Relaxed structures: VCo2Pt

One point defect at a time was put into VCo2Pt: Pt vacancy; Co-on-Pt antisite. The perfect cell has 36 atoms. Its lattice was held, and the atoms relaxed.

VCo2Pt (R-3m), spin-polarized, relaxed in PBEsol (doubtful):
{"group": "R-3m", "cell": {"a": 5.197, "c": 18.455}, "sites": [["Co", "18h", 0.0008, 0.5004, 0.2191], ["Pt", "9e", 0, 0.5, 0], ["V", "3a", 0, 0, 0], ["V", "6c", 0, 0, 0.2112]]}

VCo2Pt (R-3m), spin-polarized, relaxed in r2SCAN (doubtful):
{"group": "R-3m", "cell": {"a": 5.251, "c": 18.839}, "sites": [["Co", "18h", 0.0043, 0.5022, 0.2186], ["Pt", "9e", 0, 0.5, 0], ["V", "3a", 0, 0, 0], ["V", "6c", 0, 0, 0.214]]}

A neutral Pt vacancy in VCo2Pt (R-3m), 36-atom cell, spin-polarized, relaxed in PBEsol (doubtful):
{"group": "C2/m", "cell": {"a": 9.001, "b": 15.59, "c": 6.844, "beta": 116.0}, "sites": [["Co", "4i", 0.2185, 0.5, 0.6637], ["Co", "8j", 0.0293, 0.0828, 0.3412], ["Co", "8j", 0.0312, 0.2501, 0.3429], ["Co", "8j", 0.0339, 0.4194, 0.3417], ["Co", "8j", 0.2184, 0.1661, 0.6565], ["Pt", "4e", 0.25, 0.25, 0], ["Pt", "4g", 0, 0.1661, 0], ["Pt", "8j", 0.2395, 0.4181, 0.0019], ["V", "2a", 0, 0, 0], ["V", "4g", 0, 0.3372, 0], ["V", "4i", 0.2161, 0, 0.6365], ["V", "8j", 0.2112, 0.3341, 0.6343]]}

A neutral Pt vacancy in VCo2Pt (R-3m), 36-atom cell, spin-polarized, relaxed in r2SCAN (doubtful):
{"group": "C2/m", "cell": {"a": 9.095, "b": 15.754, "c": 6.973, "beta": 115.77}, "sites": [["Co", "4i", 0.2157, 0.5, 0.6611], ["Co", "8j", 0.0297, 0.0837, 0.3439], ["Co", "8j", 0.0306, 0.249, 0.3448], ["Co", "8j", 0.0326, 0.42, 0.3444], ["Co", "8j", 0.2174, 0.166, 0.6556], ["Pt", "4e", 0.25, 0.25, 0], ["Pt", "4g", 0, 0.1669, 0], ["Pt", "8j", 0.2409, 0.4182, 0.0011], ["V", "2a", 0, 0, 0], ["V", "4g", 0, 0.3376, 0], ["V", "4i", 0.2218, 0, 0.6464], ["V", "8j", 0.2141, 0.334, 0.6437]]}

A neutral Co-on-Pt antisite in VCo2Pt (R-3m), 36-atom cell, spin-polarized, relaxed in PBEsol (doubtful):
{"group": "C2/m", "cell": {"a": 9.001, "b": 15.59, "c": 6.844, "beta": 116.0}, "sites": [["Co", "2b", 0, 0.5, 0], ["Co", "4i", 0.2179, 0.5, 0.659], ["Co", "8j", 0.0302, 0.0831, 0.3424], ["Co", "8j", 0.031, 0.25, 0.3427], ["Co", "8j", 0.0318, 0.4187, 0.3395], ["Co", "8j", 0.2184, 0.1666, 0.6568], ["Pt", "4e", 0.25, 0.25, 0], ["Pt", "4g", 0, 0.1659, 0], ["Pt", "8j", 0.2445, 0.4177, 0.0013], ["V", "2a", 0, 0, 0], ["V", "4g", 0, 0.3368, 0], ["V", "4i", 0.2172, 0, 0.6386], ["V", "8j", 0.2113, 0.334, 0.6338]]}

A neutral Co-on-Pt antisite in VCo2Pt (R-3m), 36-atom cell, spin-polarized, relaxed in r2SCAN (doubtful):
{"group": "C2/m", "cell": {"a": 9.095, "b": 15.754, "c": 6.973, "beta": 115.77}, "sites": [["Co", "2b", 0, 0.5, 0], ["Co", "4i", 0.2143, 0.5, 0.6571], ["Co", "8j", 0.0297, 0.0841, 0.3442], ["Co", "8j", 0.0306, 0.2491, 0.344], ["Co", "8j", 0.0318, 0.419, 0.3409], ["Co", "8j", 0.2172, 0.1667, 0.6557], ["Pt", "4e", 0.25, 0.25, 0], ["Pt", "4g", 0, 0.1662, 0], ["Pt", "8j", 0.2446, 0.4176, 0.0014], ["V", "2a", 0, 0, 0], ["V", "4g", 0, 0.3358, 0], ["V", "4i", 0.2198, 0, 0.6458], ["V", "8j", 0.2134, 0.3341, 0.6425]]}
